Relaxed point defects in IrN2 (P21/c)

Each is one defect in a periodic cell, named by the atoms that it adds and removes. Nearby atoms may have rearranged, and its site needn't be the most stable one. Unless it was free, the lattice is the bulk crystal's, which may come from another functional.

One interstitial B atom (BIr32N64, charge +3), loosely relaxed in r2SCAN:
97
Lattice="0 9.7974 0 -9.6736 4.8987 -0.0202 -3.0368 4.8987 9.2693" pbc="T T T"
N -3.51 2.888 0.724
N -8.343 7.783 0.718
N -3.51 7.783 0.722
N -8.346 12.681 0.721
N -6.045 4.434 0.916
N -1.191 4.43 0.921
N -6.041 9.322 0.922
N -1.196 9.325 0.932
Ir -8.885 4.909 1.004
Ir -4.052 4.909 1.015
Ir -8.883 9.807 1.005
Ir -4.053 9.806 0.994
Ir -1.548 2.456 1.283
Ir -6.387 7.353 1.283
Ir -1.553 7.356 1.294
Ir -6.389 12.259 1.281
N -9.227 6.878 1.364
N -4.401 6.876 1.374
N -9.234 11.777 1.369
N -4.406 11.787 1.358
N -6.93 5.333 1.562
N -2.088 5.333 1.562
N -6.923 10.225 1.576
N -2.09 10.232 1.562
N -4.235 9.302 2.973
N -9.115 14.279 3.043
N -4.281 4.49 3.051
N -9.084 9.385 3.054
N -1.914 2.973 3.214
N -6.79 7.835 3.233
N -1.958 7.809 3.244
N -6.809 12.75 3.223
Ir -4.807 7.335 3.329
Ir -9.632 7.358 3.321
Ir -9.643 12.253 3.328
Ir -4.811 12.303 3.32
Ir -2.305 4.909 3.601
Ir -7.127 9.818 3.59
Ir -2.305 9.772 3.589
Ir -7.149 14.712 3.597
N -5.174 5.383 3.702
N -5.084 10.25 3.691
N -9.985 10.283 3.691
N -9.962 15.186 3.704
N -7.681 6.935 3.886
N -2.86 6.915 3.902
N -7.68 11.837 3.883
N -2.834 11.89 3.873
B -3.886 10.7 4.671
N -5.045 7.745 5.382
N -9.864 7.784 5.355
N -9.859 12.674 5.361
N -5.041 12.707 5.377
N -2.726 4.446 5.572
N -2.614 9.214 5.58
N -7.584 9.321 5.577
Ir -10.408 9.802 5.645
N -7.56 14.225 5.558
Ir -10.385 14.696 5.649
Ir -5.586 4.904 5.661
Ir -5.625 9.741 5.714
Ir -7.918 7.35 5.92
Ir -3.069 7.322 5.936
Ir -7.909 12.255 5.919
Ir -3.057 12.302 5.936
N -5.939 6.853 6.027
N -10.751 11.768 6.015
N -5.934 11.773 6.031
N -10.736 16.682 6.015
N -3.589 10.182 6.109
N -3.626 5.327 6.217
N -8.454 10.232 6.196
N -8.446 15.129 6.203
N -10.629 9.377 7.679
N -5.826 9.368 7.702
N -10.635 14.274 7.688
N -5.795 14.278 7.687
N -8.328 7.83 7.876
N -3.488 7.823 7.888
N -8.325 12.732 7.873
N -3.471 12.739 7.903
Ir -6.342 7.346 7.975
Ir -11.169 12.248 7.961
Ir -6.334 12.258 7.968
Ir -11.163 17.151 7.962
Ir -8.677 9.802 8.239
Ir -8.677 14.702 8.234
Ir -3.862 9.802 8.25
N -11.518 10.279 8.323
N -6.701 10.292 8.335
Ir -3.836 14.701 8.252
N -11.521 15.18 8.325
N -6.69 15.181 8.322
N -4.378 6.919 8.531
N -9.213 11.827 8.524
N -4.375 11.83 8.528
N -9.217 16.724 8.526

One interstitial B atom (BIr32N64, charge +1), loosely relaxed in r2SCAN:
97
Lattice="0 9.7974 0 -9.6736 4.8987 -0.0202 -3.0368 4.8987 9.2693" pbc="T T T"
N -3.552 2.882 0.743
N -8.334 7.787 0.684
N -3.511 7.781 0.737
N -8.353 12.677 0.719
N -6.049 4.419 0.929
N -1.213 4.409 0.934
N -6.04 9.326 0.924
N -1.21 9.321 0.935
Ir -8.887 4.895 1.001
Ir -4.068 4.899 1.025
Ir -8.884 9.803 0.992
Ir -4.058 9.803 1.021
Ir -1.589 2.446 1.259
N -9.261 6.885 1.306
Ir -1.555 7.348 1.299
Ir -6.386 7.357 1.29
Ir -6.413 12.25 1.292
N -4.393 6.875 1.389
N -9.241 11.767 1.366
N -4.426 11.771 1.387
N -6.933 5.325 1.574
N -2.099 5.321 1.574
N -6.932 10.228 1.571
N -2.098 10.228 1.574
N -9.023 9.389 3.004
N -9.082 14.217 3.034
N -4.281 4.48 3.066
N -4.259 9.379 3.059
Ir -9.323 7.222 3.201
N -1.941 7.841 3.243
N -6.814 12.723 3.234
N -2.082 2.876 3.331
Ir -4.782 7.357 3.339
N -6.718 7.851 3.256
Ir -9.633 12.238 3.313
Ir -4.849 12.233 3.342
Ir -2.328 4.923 3.609
Ir -7.125 9.812 3.612
Ir -2.307 9.806 3.61
Ir -7.12 14.683 3.604
N -5.154 5.387 3.708
N -9.965 10.284 3.665
N -5.16 10.274 3.709
N -9.932 15.134 3.666
N -7.544 6.913 3.947
N -2.836 6.941 3.896
N -7.696 11.819 3.897
N -2.985 11.779 3.955
B -10.684 8.116 4.181
N -9.858 12.677 5.344
N -9.974 7.744 5.414
N -5.033 7.781 5.382
N -5.061 12.671 5.378
N -2.767 4.44 5.595
N -7.564 9.323 5.56
N -2.723 9.323 5.567
N -7.552 14.209 5.565
Ir -10.406 14.688 5.644
Ir -5.582 4.9 5.672
Ir -10.427 9.825 5.664
Ir -5.577 9.797 5.674
Ir -7.897 7.346 5.913
Ir -3.076 7.355 5.929
Ir -7.918 12.246 5.929
N -5.925 6.875 6.038
N -10.755 11.784 5.999
N -5.943 11.763 6.034
Ir -3.133 12.231 5.962
N -10.834 16.603 6.081
N -3.631 5.344 6.225
N -8.461 10.222 6.21
N -3.625 10.214 6.22
N -8.444 15.117 6.197
N -10.648 9.385 7.687
N -5.806 9.375 7.702
N -10.63 14.273 7.672
N -5.804 14.274 7.7
N -8.339 7.829 7.883
N -3.493 7.831 7.879
Ir -11.17 12.254 7.948
N -8.326 12.731 7.879
N -3.503 12.731 7.911
Ir -6.351 7.356 7.983
Ir -6.344 12.249 7.982
Ir -11.194 17.142 7.977
Ir -8.681 9.8 8.245
Ir -3.844 9.795 8.248
Ir -8.677 14.7 8.239
N -11.534 10.29 8.324
N -6.696 10.279 8.341
Ir -3.849 14.704 8.255
N -11.533 15.173 8.319
N -6.694 15.181 8.34
N -4.384 6.926 8.531
N -9.221 11.827 8.53
N -4.39 11.818 8.548
N -9.226 16.722 8.529

One interstitial B atom (BIr32N64, charge -1), loosely relaxed in r2SCAN:
97
Lattice="0 9.7974 0 -9.6736 4.8987 -0.0202 -3.0368 4.8987 9.2693" pbc="T T T"
N -3.553 2.883 0.749
N -8.335 7.786 0.694
N -3.513 7.782 0.739
N -8.36 12.677 0.727
N -6.051 4.42 0.925
N -1.213 4.411 0.927
N -6.04 9.325 0.92
N -1.209 9.323 0.937
Ir -8.894 4.895 1.013
Ir -4.07 4.9 1.026
Ir -8.886 9.8 0.998
Ir -4.059 9.804 1.025
Ir -1.588 2.447 1.257
N -9.262 6.886 1.323
Ir -1.56 7.348 1.289
Ir -6.389 7.355 1.277
Ir -6.417 12.249 1.283
N -4.398 6.876 1.388
N -9.247 11.767 1.371
N -4.431 11.773 1.389
N -6.936 5.326 1.564
N -2.103 5.324 1.553
N -6.934 10.227 1.564
N -2.101 10.23 1.571
N -9.04 9.392 3.003
N -9.097 14.22 3.032
N -4.31 4.479 3.05
N -4.268 9.38 3.055
Ir -9.352 7.236 3.222
N -6.733 7.849 3.246
N -1.953 7.838 3.241
N -6.827 12.723 3.23
N -2.084 2.889 3.327
Ir -4.794 7.358 3.335
Ir -9.648 12.234 3.315
Ir -4.859 12.236 3.341
Ir -2.37 4.923 3.574
Ir -7.137 9.811 3.602
Ir -2.319 9.805 3.606
Ir -7.14 14.683 3.594
N -5.17 5.385 3.707
N -9.984 10.278 3.676
N -5.168 10.272 3.711
N -9.944 15.136 3.674
N -7.558 6.913 3.937
N -2.851 6.938 3.892
N -7.708 11.818 3.893
N -2.987 11.783 3.948
B -10.708 8.174 4.201
N -9.857 12.67 5.345
N -9.975 7.743 5.41
N -5.027 7.777 5.376
N -5.059 12.67 5.373
N -2.765 4.443 5.582
N -7.558 9.321 5.557
N -2.723 9.318 5.564
N -7.553 14.208 5.558
Ir -10.403 14.685 5.648
Ir -5.578 4.902 5.67
Ir -10.409 9.817 5.693
Ir -5.564 9.796 5.673
Ir -7.896 7.345 5.903
Ir -3.072 7.348 5.929
Ir -7.915 12.242 5.926
N -5.92 6.874 6.039
N -10.747 11.775 6.011
N -5.935 11.76 6.036
Ir -3.133 12.232 5.956
N -10.832 16.603 6.082
N -3.63 5.336 6.233
N -8.442 10.217 6.22
N -3.622 10.21 6.225
N -8.442 15.115 6.199
N -10.633 9.382 7.706
N -5.791 9.374 7.705
N -10.62 14.273 7.676
N -5.79 14.276 7.702
N -8.325 7.826 7.876
N -3.481 7.827 7.88
N -8.313 12.73 7.874
N -3.49 12.732 7.905
Ir -6.332 7.355 7.996
Ir -6.328 12.248 7.989
Ir -11.158 12.253 7.96
Ir -11.176 17.141 7.989
Ir -8.665 9.798 8.245
Ir -3.829 9.794 8.246
Ir -8.666 14.7 8.236
N -11.521 10.289 8.334
N -6.682 10.279 8.342
Ir -3.833 14.706 8.255
N -11.522 15.174 8.321
N -6.682 15.182 8.342
N -4.37 6.927 8.537
N -9.208 11.826 8.529
N -4.374 11.82 8.548
N -9.208 16.722 8.531

One interstitial B atom (BIr32N64, charge +2, atomic moments summing to 1 μB), loosely relaxed in r2SCAN:
97
Lattice="0 9.7974 0 -9.6736 4.8987 -0.0202 -3.0368 4.8987 9.2693" pbc="T T T"
N -3.507 2.875 0.732
N -8.339 7.771 0.719
N -3.503 7.788 0.727
N -8.34 12.67 0.723
N -6.042 4.424 0.92
N -1.177 4.409 0.908
N -6.037 9.324 0.921
N -1.192 9.321 0.944
Ir -8.886 4.897 1.014
Ir -4.023 4.904 1.002
Ir -8.879 9.794 1.005
Ir -4.046 9.803 1.012
Ir -1.542 2.443 1.286
Ir -6.387 7.354 1.28
Ir -1.538 7.357 1.278
Ir -6.391 12.249 1.289
N -9.23 6.867 1.37
N -4.394 6.884 1.368
N -9.229 11.764 1.371
N -4.409 11.768 1.366
N -2.062 5.338 1.517
N -6.923 5.328 1.558
N -6.927 10.224 1.566
N -2.087 10.226 1.575
N -9.098 9.377 3.038
N -4.254 9.381 3.045
N -9.11 14.273 3.045
N -4.333 4.519 3.103
N -1.943 2.945 3.213
N -6.806 7.834 3.23
N -1.944 7.858 3.23
N -6.824 12.717 3.236
Ir -9.645 7.357 3.323
Ir -4.813 7.383 3.32
Ir -9.646 12.249 3.322
Ir -4.825 12.215 3.344
Ir -2.262 4.979 3.48
Ir -7.148 9.799 3.601
Ir -2.292 9.806 3.601
Ir -7.182 14.703 3.598
N -5.283 5.487 3.672
N -9.986 10.273 3.692
N -5.153 10.264 3.694
N -9.994 15.181 3.685
N -7.698 6.929 3.886
N -2.838 6.96 3.862
N -7.699 11.814 3.892
N -2.836 11.811 3.884
B -3.913 4.106 4.524
N -9.859 7.772 5.363
N -5.013 7.784 5.356
N -5.042 12.611 5.403
N -9.868 12.668 5.356
N -7.59 14.213 5.54
N -2.798 4.44 5.552
N -7.558 9.317 5.557
N -2.704 9.314 5.557
Ir -10.404 14.69 5.644
Ir -5.562 4.921 5.667
Ir -10.375 9.788 5.675
Ir -5.568 9.792 5.657
Ir -7.904 7.346 5.919
Ir -3.064 7.355 5.927
Ir -7.916 12.242 5.924
Ir -3.062 12.2 5.944
N -5.914 6.888 6.015
N -5.955 11.728 6.045
N -10.748 11.758 6.014
N -10.74 16.657 6.018
N -8.447 10.22 6.203
N -3.597 10.208 6.21
N -8.437 15.12 6.204
N -3.64 5.387 6.293
N -10.633 9.369 7.693
N -5.786 9.367 7.694
N -10.62 14.266 7.675
N -5.787 14.266 7.697
N -8.318 7.824 7.876
N -3.472 7.824 7.879
N -8.323 12.723 7.878
N -3.473 12.715 7.897
Ir -6.323 7.345 7.966
Ir -11.164 12.245 7.959
Ir -6.331 12.244 7.976
Ir -11.161 17.14 7.967
Ir -8.673 9.793 8.241
Ir -3.818 9.79 8.24
Ir -8.667 14.693 8.239
N -11.512 10.275 8.333
N -6.684 10.271 8.335
Ir -3.825 14.695 8.267
N -11.506 15.168 8.317
N -6.681 15.173 8.328
N -4.369 6.919 8.531
N -9.21 11.818 8.525
N -4.367 11.814 8.532
N -9.205 16.717 8.526

One interstitial S atom (Ir32N64S), loosely relaxed in r2SCAN:
97
Lattice="0 9.7974 0 -9.6736 4.8987 -0.0202 -3.0368 4.8987 9.2693" pbc="T T T"
N -3.506 2.887 0.709
N -8.344 7.788 0.732
N -3.517 7.783 0.723
N -8.327 12.672 0.693
N -6.015 4.422 0.903
N -1.204 4.435 0.924
Ir -8.837 4.917 0.924
N -6.055 9.331 0.922
N -1.198 9.338 0.897
Ir -4.042 4.904 1.004
Ir -8.899 9.809 0.991
Ir -4.061 9.804 0.996
Ir -1.55 2.469 1.265
Ir -1.569 7.343 1.265
Ir -6.384 7.353 1.27
N -9.251 11.76 1.314
Ir -6.385 12.25 1.273
N -9.239 6.886 1.362
N -4.41 6.872 1.367
N -4.397 11.778 1.361
N -6.891 5.333 1.541
N -2.092 10.255 1.47
N -2.095 5.333 1.566
N -6.937 10.229 1.565
N -8.791 14.093 2.793
N -4.26 4.482 3.036
N -9.07 9.39 3.012
N -4.413 9.356 2.986
N -2.007 2.962 3.205
N -6.815 7.832 3.231
N -2.103 7.769 3.153
N -6.765 12.713 3.239
Ir -4.843 7.356 3.329
Ir -9.669 7.475 3.325
Ir -9.571 12.103 3.273
Ir -4.819 12.259 3.313
Ir -2.546 9.818 3.479
Ir -7.056 4.896 3.59
Ir -2.322 4.9 3.601
Ir -7.153 9.801 3.611
N -5.126 5.39 3.702
N -9.996 10.236 3.686
N -5.208 10.285 3.674
S -9.96 14.277 3.761
N -7.698 6.926 3.879
N -2.872 6.893 3.881
N -7.658 11.801 3.917
N -2.913 11.854 3.864
N -10.45 15.68 3.931
N -5.01 7.797 5.348
N -9.829 7.806 5.398
N -5.005 12.684 5.354
N -2.657 9.374 5.534
N -9.832 12.593 5.481
N -2.713 4.426 5.564
N -7.546 9.33 5.557
Ir -5.549 9.815 5.649
N -7.5 14.228 5.584
Ir -5.525 4.909 5.653
Ir -10.4 9.793 5.651
Ir -7.87 7.356 5.913
Ir -3.063 7.38 5.912
Ir -7.884 12.239 5.943
Ir -3.06 12.244 5.915
Ir -10.319 14.716 5.926
N -5.888 6.88 6.008
N -10.756 11.736 6.044
N -5.892 11.781 6.012
N -10.718 16.695 6.08
N -3.592 5.338 6.2
N -8.435 10.226 6.207
N -3.587 10.231 6.196
N -8.319 15.149 6.246
N -10.609 9.388 7.662
N -5.772 9.382 7.675
N -5.769 14.278 7.68
N -10.617 14.262 7.828
N -8.292 7.833 7.867
N -3.469 7.85 7.865
N -8.299 12.727 7.886
N -3.466 12.74 7.866
Ir -6.305 7.355 7.954
Ir -11.168 12.259 7.977
Ir -6.308 12.257 7.966
Ir -11.156 17.176 7.964
Ir -3.815 4.91 8.212
Ir -8.648 9.799 8.227
Ir -3.825 9.814 8.225
Ir -8.639 14.701 8.25
N -11.515 10.302 8.274
N -6.662 10.283 8.317
N -6.648 15.18 8.319
N -11.517 15.197 8.356
N -4.359 6.937 8.507
N -9.196 11.821 8.526
N -4.36 11.835 8.507
N -9.19 16.729 8.518

One interstitial S atom (Ir32N64S, charge +2), loosely relaxed in r2SCAN:
97
Lattice="0 9.7974 0 -9.6736 4.8987 -0.0202 -3.0368 4.8987 9.2693" pbc="T T T"
N -3.501 2.88 0.732
N -8.317 7.832 0.698
N -8.31 12.662 0.709
N -3.494 7.773 0.758
N -1.195 9.305 0.833
N -5.999 4.413 0.908
N -1.214 4.452 0.939
Ir -8.781 4.881 0.883
N -5.978 9.367 0.86
Ir -4.036 4.901 1.016
Ir -8.889 9.826 1.02
Ir -3.943 9.795 1.149
Ir -1.535 2.48 1.245
N -9.196 6.946 1.28
Ir -6.353 7.366 1.255
Ir -1.544 7.35 1.297
Ir -6.369 12.232 1.272
N -4.395 6.868 1.386
N -2.042 10.264 1.402
N -9.233 11.783 1.376
N -4.37 11.769 1.407
N -6.899 10.223 1.542
N -6.868 5.328 1.553
N -2.09 5.345 1.588
N -8.748 14.046 2.906
N -9.091 9.434 3.046
S -9.847 15.098 2.978
N -4.241 4.464 3.054
N -4.48 9.323 3.079
N -1.989 2.933 3.217
N -6.797 7.847 3.226
N -2.036 7.826 3.214
N -6.752 12.702 3.249
Ir -9.637 7.444 3.301
Ir -9.619 12.235 3.341
Ir -4.814 12.257 3.333
Ir -4.842 7.336 3.353
Ir -2.627 9.801 3.466
Ir -7.013 4.881 3.608
Ir -2.306 4.899 3.612
Ir -7.167 9.808 3.617
N -5.086 5.368 3.72
N -10.008 10.297 3.707
N -5.248 10.289 3.707
N -7.663 6.941 3.873
N -2.862 6.907 3.891
N -7.676 11.816 3.905
N -2.901 11.846 3.874
N -10.586 15.099 4.273
N -9.846 7.773 5.382
N -5.026 7.775 5.379
N -9.837 12.653 5.432
N -5.009 12.671 5.383
N -7.481 14.206 5.54
N -2.709 4.417 5.565
N -7.568 9.332 5.571
N -2.698 9.356 5.563
Ir -10.402 9.796 5.64
Ir -5.52 4.898 5.687
Ir -5.576 9.8 5.671
Ir -7.881 7.357 5.902
Ir -3.061 7.36 5.916
Ir -7.884 12.237 5.931
Ir -3.065 12.235 5.928
N -5.903 6.865 6.033
N -10.758 11.753 6.02
N -5.906 11.769 6.033
Ir -10.276 14.653 6.016
N -8.321 15.147 6.134
N -10.72 16.684 6.094
N -3.583 5.333 6.201
N -8.45 10.229 6.211
N -3.609 10.218 6.202
N -10.611 9.367 7.651
N -5.797 9.365 7.688
N -5.836 14.278 7.727
N -8.321 7.823 7.868
N -3.501 7.836 7.866
N -8.338 12.725 7.852
N -3.495 12.725 7.872
N -10.738 14.235 7.874
Ir -6.357 7.342 7.982
Ir -11.192 12.241 7.97
Ir -6.334 12.257 7.986
Ir -11.178 17.171 7.968
Ir -8.781 14.693 8.106
Ir -8.655 9.795 8.236
N -11.515 10.277 8.25
Ir -3.856 14.697 8.201
Ir -3.865 9.808 8.256
N -6.678 10.275 8.333
N -6.753 15.136 8.402
N -11.579 15.204 8.383
N -4.386 6.929 8.501
N -9.213 11.818 8.516
N -4.386 11.824 8.53
N -9.229 16.721 8.502

One interstitial S atom (Ir32N64S, charge +1, atomic moments summing to 0.9 μB), loosely relaxed in r2SCAN:
97
Lattice="0 9.7974 0 -9.6736 4.8987 -0.0202 -3.0368 4.8987 9.2693" pbc="T T T"
N -3.505 2.886 0.709
N -8.343 7.791 0.73
N -3.517 7.781 0.72
N -8.326 12.676 0.691
N -6.016 4.42 0.904
N -1.202 4.436 0.923
Ir -8.841 4.915 0.932
N -6.05 9.329 0.919
N -1.204 9.339 0.892
Ir -4.043 4.903 1.003
Ir -8.894 9.811 0.99
Ir -4.059 9.806 0.996
Ir -1.55 2.47 1.265
Ir -1.569 7.342 1.265
Ir -6.384 7.351 1.273
N -9.249 11.765 1.31
Ir -6.385 12.25 1.274
N -9.238 6.891 1.362
N -4.41 6.871 1.366
N -4.397 11.778 1.36
N -6.895 5.329 1.545
N -2.09 10.255 1.473
N -2.093 5.332 1.563
N -6.934 10.227 1.562
N -8.813 14.076 2.815
N -4.262 4.485 3.037
N -9.072 9.39 3.012
N -4.403 9.362 2.985
N -2.121 7.756 3.145
N -2.009 2.961 3.205
N -6.811 7.837 3.233
N -6.763 12.718 3.24
Ir -4.842 7.359 3.328
Ir -9.67 7.473 3.332
Ir -9.569 12.111 3.277
Ir -4.82 12.26 3.313
Ir -2.532 9.819 3.484
Ir -7.065 4.9 3.591
Ir -2.322 4.902 3.6
Ir -7.151 9.807 3.609
N -5.131 5.391 3.701
N -9.996 10.235 3.685
N -5.205 10.288 3.676
S -9.994 14.252 3.762
N -7.695 6.934 3.881
N -2.876 6.885 3.881
N -7.654 11.808 3.918
N -2.914 11.856 3.866
N -10.439 15.669 3.932
N -5.009 7.793 5.35
N -9.828 7.812 5.395
N -5.005 12.682 5.354
N -2.67 9.374 5.536
N -9.831 12.586 5.477
N -2.714 4.43 5.565
N -7.545 9.329 5.557
Ir -5.548 9.81 5.646
N -7.5 14.23 5.588
Ir -5.525 4.906 5.653
Ir -10.4 9.794 5.65
Ir -7.87 7.356 5.916
Ir -3.061 7.376 5.914
Ir -7.878 12.239 5.946
Ir -3.059 12.25 5.918
Ir -10.326 14.721 5.891
N -5.888 6.878 6.009
N -10.757 11.733 6.044
N -5.89 11.778 6.013
N -10.722 16.703 6.076
N -3.593 5.339 6.204
N -8.432 10.225 6.206
N -3.591 10.233 6.2
N -8.323 15.148 6.241
N -10.607 9.386 7.665
N -5.77 9.384 7.676
N -5.769 14.279 7.681
N -10.605 14.261 7.812
N -8.291 7.837 7.869
N -3.467 7.849 7.863
N -8.298 12.729 7.889
N -3.467 12.742 7.868
Ir -6.306 7.358 7.956
Ir -11.162 12.256 7.973
Ir -6.31 12.257 7.963
Ir -11.155 17.172 7.963
Ir -3.814 4.913 8.216
Ir -8.647 9.803 8.23
Ir -3.822 9.814 8.225
N -11.512 10.3 8.281
N -6.661 10.284 8.318
Ir -8.637 14.706 8.252
N -11.513 15.192 8.345
N -6.646 15.182 8.32
N -4.355 6.938 8.505
N -9.195 11.822 8.528
N -4.358 11.835 8.508
N -9.189 16.732 8.518
